Relaxed structures from a DFT study of an O vacancy holding one H in amorphous Ga-Zn oxide (Ga:Zn = 5:1)

They can include metastable forms and reference structures, such as a clean host or a free molecule. Learned potentials proposed many of the starting structures, and made any amorphous part.

A periodic cell (Ga60HO101Zn12, charge +1), relaxed in r2SCAN:
174
Lattice="12.803 0 0 0 12.803 0 0 0 12.803" pbc="T T T"
O 0.412 2.075 0.09
O 2.396 8.15 0.125
Zn 11.839 10.646 0.088
Ga 9.564 3.129 0.29
Ga 2.367 9.947 0.268
O 10.098 1.408 0.421
Ga 3.922 7.204 0.377
O 7.622 6.309 0.545
O 5.338 0.14 0.613
O 9.027 11.745 0.632
Ga 2.148 2.153 0.772
O 11.059 4.21 0.791
Ga 6.863 7.964 0.826
O 10.435 9.293 0.822
O 12.632 7.306 0.921
O 5.465 4.199 1
Ga 7.158 12.416 0.955
Ga 5.834 2.01 1.162
O 11.92 12.279 1.296
O 2.302 0.343 1.401
O 0.98 10.518 1.405
Zn 1.138 5.929 1.544
O 3.785 10.454 1.495
O 8.32 3.582 1.584
Ga 7.039 4.923 1.566
O 5.166 8.032 1.573
Ga 8.701 10.1 1.662
Ga 3.988 12.295 1.673
Ga 10.165 12.684 1.804
O 3.068 6.098 1.864
Ga 11.335 8.091 1.93
O 7.337 1.231 2.029
O 4.378 2.157 2.24
O 1.937 3.341 2.179
Zn 3.834 4.077 2.197
Ga 0.722 12.487 2.219
O 8.013 8.482 2.305
O 7.015 11.103 2.267
Ga 11.049 4.96 2.49
O 10.284 6.715 2.722
Ga 4.483 9.201 2.851
O 9.855 10.999 2.886
Ga 8.644 2.34 3.003
O 12.766 5.337 2.987
Ga 0.91 9.736 3.064
O 9.968 1.01 3.232
O 0.083 1.219 3.201
O 7.237 5.709 3.194
Ga 8.567 7.073 3.316
O 2.554 8.88 3.447
O 4.645 12.503 3.382
O 10.129 3.824 3.522
O 12.252 8.715 3.454
Ga 1.28 2.563 3.713
Ga 3.41 6.369 3.674
O 1.074 11.45 3.786
Ga 4.401 1.427 3.944
O 4.378 4.827 3.945
Ga 6.306 11.566 3.937
O 4.751 7.572 4.04
O 5.219 10.054 4.343
H 2.544 8.767 4.41
Ga 11.387 0.917 4.493
Ga 6.207 6.515 4.521
O 2.831 2.154 4.64
Ga 9.737 10.764 4.673
O 8.22 2.705 4.78
Ga 0.397 5.318 4.775
O 1.966 6.332 4.828
O 7.799 7.397 4.946
O 5.468 2.475 5.002
O 0.556 3.525 5.127
O 6.566 0.112 5.176
Zn 11.399 7.909 5.167
O 7.907 10.753 5.174
Ga 9.806 3.571 5.314
O 10.758 12.104 5.41
Ga 1.416 12.209 5.421
O 10.04 9.133 5.474
Ga 4.85 4.105 5.603
O 0.078 0.64 5.731
O 10.982 2.237 5.752
O 11.962 6.209 5.773
O 3.02 0.043 5.903
Ga 7.019 1.838 5.896
Ga 4.739 9.249 5.987
O 5.85 5.587 6.053
Zn 8.098 8.913 6.059
Ga 2.204 7.32 6.425
O 4.029 7.593 6.536
Ga 3.045 1.977 6.564
Ga 12.668 2.426 6.643
O 9.667 4.859 6.555
Ga 7.376 11.909 6.607
O 3.361 10.283 6.699
O 0.618 11.065 6.678
O 3.623 3.769 6.912
Ga 11.808 12.061 6.949
O 6.251 8.676 6.995
O 8.114 0.731 7.103
Ga 1.656 9.582 7.095
O 6.642 3.14 7.292
O 5.664 11.332 7.271
Ga 3.977 12.09 7.279
Ga 11.284 5.384 7.462
Ga 5.579 6.813 7.486
O 4.429 1.204 7.62
O 1.489 1.881 7.556
O 12.295 3.837 7.821
Zn 8.109 4.465 7.758
O 1.814 6.206 7.821
O 7.991 10.651 7.96
O 7.241 6.167 8.208
O 12.095 0.634 8.262
O 10.961 11.057 8.332
Zn 3.196 4.9 8.434
O 11.969 6.995 8.378
O 9.505 8.287 8.535
Ga 6.272 10.051 8.523
Ga 5.535 2.355 8.553
Ga 1.239 0.413 8.842
Ga 8.461 1.291 8.828
O 9.118 2.981 8.778
O 2.813 12.021 8.778
O 4.496 6.35 8.942
O 1.338 9.122 8.932
Ga 9.498 10.116 8.857
Ga 0.868 7.277 8.95
O 10.197 5.394 9.129
Ga 7.961 7.469 9.205
Zn 0.487 3.252 9.41
O 6.729 1.276 9.508
O 6.592 8.579 9.621
Ga 10.602 7.123 9.679
Ga 11.351 12.357 9.68
O 9.534 0.244 9.884
O 4.587 3.211 9.92
O 2.112 4.208 9.918
O 0.393 11.87 9.874
Ga 10.156 3.79 10.033
O 5.401 10.794 10.075
O 1.489 1.63 10.198
Ga 1.177 10.327 10.331
Ga 3.845 11.724 10.317
Ga 3.146 2.227 10.589
Ga 5.15 6.517 10.621
O 1.126 6.882 10.729
O 9.223 10.308 10.67
O 4.253 0.616 10.832
O 11.804 3.368 10.769
O 8.807 7.103 10.794
O 6.263 5.117 11.024
Ga 6.072 0.838 11.179
O 11.248 7.851 11.197
Ga 2.071 5.371 11.296
Zn 6.266 9.542 11.324
O 2.699 10.755 11.393
O 9.088 3.917 11.539
Ga 9.136 12.014 11.459
Zn 8.051 5.534 11.592
O 11.128 12.077 11.562
Ga 5.119 3.89 11.835
Zn 9.489 8.715 11.843
O 0.355 9.653 11.828
O 7.338 12.493 11.845
O 3.798 5.718 11.859
O 5.31 7.832 11.9
Ga 0.117 7.818 11.99
O 6.214 2.381 12.189
O 3.337 2.878 12.338
Zn 11.856 0.816 12.513
Ga 12.457 3.705 12.474
O 0.978 4.923 12.673
O 7.631 9.37 12.717

A periodic cell (Ga60HO101Zn12, charge +1), relaxed in HSE06:
174
Lattice="12.803 0 0 0 12.803 0 0 0 12.803" pbc="T T T"
O 0.413 2.079 0.083
O 2.399 8.162 0.133
Zn 11.827 10.654 0.083
Ga 9.565 3.137 0.298
Ga 2.376 9.952 0.28
O 10.093 1.416 0.432
Ga 3.917 7.21 0.366
O 7.597 6.307 0.543
O 5.347 0.129 0.633
O 9.032 11.745 0.637
Ga 2.14 2.146 0.771
O 11.065 4.203 0.799
Ga 6.87 7.968 0.843
O 10.433 9.293 0.829
O 12.622 7.308 0.908
O 5.469 4.183 0.995
Ga 7.165 12.415 0.963
Ga 5.839 1.996 1.163
O 11.922 12.282 1.302
O 2.305 0.343 1.409
O 0.987 10.524 1.407
Zn 1.135 5.939 1.533
O 5.163 8.058 1.546
O 3.783 10.462 1.509
O 8.319 3.579 1.589
Ga 7.035 4.914 1.562
Ga 8.711 10.103 1.667
Ga 3.991 12.299 1.688
Ga 10.167 12.683 1.808
O 3.067 6.102 1.86
Ga 11.336 8.09 1.926
O 7.348 1.231 2.024
O 1.948 3.322 2.181
Zn 3.838 4.068 2.19
Ga 0.725 12.484 2.223
O 4.397 2.15 2.25
O 8.024 8.481 2.303
O 7.029 11.108 2.278
Ga 11.054 4.961 2.492
O 10.281 6.713 2.709
Ga 4.481 9.193 2.854
O 9.853 11.006 2.893
Ga 8.649 2.335 3.003
O 12.768 5.341 2.987
Ga 0.916 9.74 3.062
O 9.983 1.018 3.229
O 0.098 1.211 3.215
O 7.229 5.712 3.182
Ga 8.567 7.061 3.301
O 12.263 8.714 3.441
O 4.648 12.504 3.395
O 10.122 3.838 3.522
O 2.557 8.893 3.457
Ga 1.296 2.555 3.717
Ga 3.41 6.358 3.667
O 1.072 11.449 3.787
Ga 4.412 1.429 3.95
O 4.351 4.809 3.947
Ga 6.304 11.562 3.942
O 4.759 7.551 4.001
O 5.223 10.044 4.345
H 2.549 8.779 4.416
Ga 11.394 0.918 4.497
Ga 6.209 6.516 4.515
O 2.838 2.136 4.647
Ga 9.742 10.77 4.679
O 8.231 2.693 4.78
Ga 0.405 5.325 4.772
O 1.971 6.343 4.825
O 7.804 7.384 4.929
O 5.475 2.474 5.01
O 0.575 3.532 5.117
O 6.578 0.108 5.176
Zn 11.421 7.922 5.165
O 7.917 10.756 5.19
Ga 9.81 3.568 5.308
O 10.762 12.108 5.414
Ga 1.407 12.209 5.422
O 10.046 9.135 5.461
Ga 4.843 4.102 5.599
O 0.076 0.64 5.737
O 11.002 2.249 5.738
O 11.969 6.209 5.769
O 3.006 0.036 5.918
Ga 7.026 1.838 5.898
O 5.835 5.59 6.039
Zn 8.098 8.905 6.029
Ga 4.752 9.287 6.014
Ga 2.224 7.335 6.415
O 4.048 7.616 6.51
Ga 3.045 1.97 6.57
Ga 12.683 2.439 6.629
O 9.679 4.843 6.558
Ga 7.373 11.911 6.612
O 3.358 10.29 6.72
O 0.606 11.059 6.666
O 3.628 3.759 6.911
O 6.263 8.683 6.995
Ga 11.807 12.063 6.954
O 8.104 0.732 7.111
Ga 1.654 9.594 7.104
O 6.647 3.13 7.299
O 5.655 11.319 7.257
Ga 3.971 12.094 7.288
Ga 11.291 5.38 7.459
Ga 5.584 6.821 7.474
O 4.431 1.199 7.619
O 1.486 1.874 7.551
O 12.308 3.84 7.809
Zn 8.114 4.463 7.761
O 1.825 6.239 7.816
O 7.983 10.688 7.99
O 7.244 6.176 8.191
O 12.1 0.622 8.27
O 10.953 11.061 8.332
Zn 3.182 4.908 8.419
O 11.967 6.993 8.377
O 9.5 8.299 8.54
Ga 6.279 10.063 8.53
Ga 5.537 2.346 8.553
Ga 1.233 0.415 8.847
Ga 8.46 1.292 8.832
O 9.11 2.981 8.805
O 2.814 12.035 8.789
O 4.506 6.344 8.925
Ga 0.863 7.288 8.945
O 1.328 9.131 8.935
Ga 9.491 10.125 8.861
O 10.209 5.391 9.127
Ga 7.956 7.475 9.192
Zn 0.491 3.258 9.412
O 6.728 1.273 9.512
O 6.6 8.59 9.609
Ga 10.593 7.123 9.667
Ga 11.349 12.353 9.68
O 9.532 0.242 9.883
O 4.585 3.181 9.928
O 2.103 4.232 9.909
O 0.392 11.869 9.876
Ga 10.154 3.798 10.044
O 5.388 10.785 10.074
O 1.504 1.636 10.188
Ga 1.166 10.326 10.341
Ga 3.837 11.71 10.322
Ga 3.162 2.191 10.603
Ga 5.12 6.491 10.617
O 1.112 6.894 10.726
O 9.239 10.315 10.674
O 4.262 0.591 10.85
O 11.802 3.376 10.772
O 8.795 7.095 10.776
O 6.241 5.105 11.027
Ga 6.081 0.83 11.179
O 11.226 7.838 11.192
Ga 2.055 5.382 11.288
Zn 6.24 9.508 11.321
O 2.687 10.75 11.398
Ga 9.137 12.016 11.459
O 9.096 3.933 11.552
Zn 8.031 5.537 11.587
O 11.125 12.091 11.56
Ga 5.116 3.869 11.836
Zn 9.472 8.711 11.836
O 0.332 9.65 11.823
O 3.777 5.719 11.857
O 5.279 7.819 11.872
O 7.346 12.498 11.857
Ga 0.09 7.822 11.979
O 6.207 2.366 12.194
O 3.337 2.859 12.341
Zn 11.844 0.824 12.53
Ga 12.456 3.708 12.473
O 0.972 4.924 12.665
O 7.622 9.359 12.713
